Relaxed surfaces of Si7Cu55Au4 (P-1)

Miller indices refer to the conventional cell with roughly a = 5.0 Å, b = 5.0 Å, c = 35.8 Å, alpha = 88.7°, beta = 92.7°, gamma = 120.0°. A slab's termination, or an adsorbate's site, needn't be the most stable one. Unless it was free, the lattice is the bulk crystal's, which may come from another functional.

A (001) slab (4 Au, 55 Cu and 7 Si atoms), relaxed in r2SCAN:
66
Lattice="5.0287 0 0 2.5 4.3914 0 0 0 48.0757" pbc="T T F"
Au 3.025 2.725 7.117
Au 5.538 1.172 7.345
Cu 5.537 3.942 7.444
Cu 1.775 0.272 9.506
Cu 4.284 0.273 9.511
Cu 3.022 2.449 9.581
Cu 5.536 2.511 9.557
Cu 1.761 1.717 11.605
Cu 4.282 1.718 11.607
Cu 3.015 3.921 11.596
Si 5.529 3.925 11.576
Cu 1.783 0.264 13.665
Cu 4.284 0.264 13.666
Cu 3.025 2.464 13.675
Cu 5.54 2.477 13.667
Cu 1.766 1.721 15.744
Cu 4.284 1.722 15.744
Cu 3.018 3.918 15.744
Si 5.533 3.92 15.734
Cu 1.788 0.264 17.816
Cu 4.286 0.265 17.816
Cu 3.028 2.463 17.816
Cu 5.543 2.478 17.817
Cu 1.769 1.719 19.889
Cu 4.287 1.72 19.889
Cu 3.021 3.917 19.889
Si 5.536 3.917 19.893
Cu 1.789 0.261 21.968
Cu 4.289 0.262 21.968
Cu 3.031 2.46 21.958
Cu 5.546 2.472 21.968
Cu 1.774 1.717 24.038
Cu 4.288 1.717 24.038
Cu 3.024 3.913 24.038
Si 5.538 3.913 24.038
Cu 3.03 0.963 26.108
Cu 5.545 0.974 26.118
Cu 4.287 3.173 26.108
Cu 6.787 3.173 26.108
Cu 1.779 1.715 28.187
Cu 4.289 1.715 28.187
Cu 3.026 3.909 28.187
Si 5.54 3.909 28.182
Cu 3.033 0.957 30.259
Cu 5.548 0.971 30.26
Cu 4.29 3.17 30.259
Cu 6.788 3.17 30.26
Cu 1.781 1.713 32.332
Cu 4.292 1.713 32.332
Cu 3.029 3.908 32.332
Si 5.543 3.906 32.341
Cu 3.036 0.957 34.408
Cu 5.551 0.97 34.4
Cu 4.292 3.17 34.41
Cu 6.793 3.171 34.411
Cu 1.786 1.717 36.471
Cu 4.294 1.716 36.469
Cu 3.033 3.905 36.48
Si 5.547 3.901 36.5
Cu 3.04 0.923 38.519
Cu 5.554 0.985 38.495
Cu 4.292 3.161 38.565
Cu 6.801 3.163 38.57
Cu 5.539 3.884 40.631
Au 3.038 2.262 40.73
Au 0.522 0.71 40.958
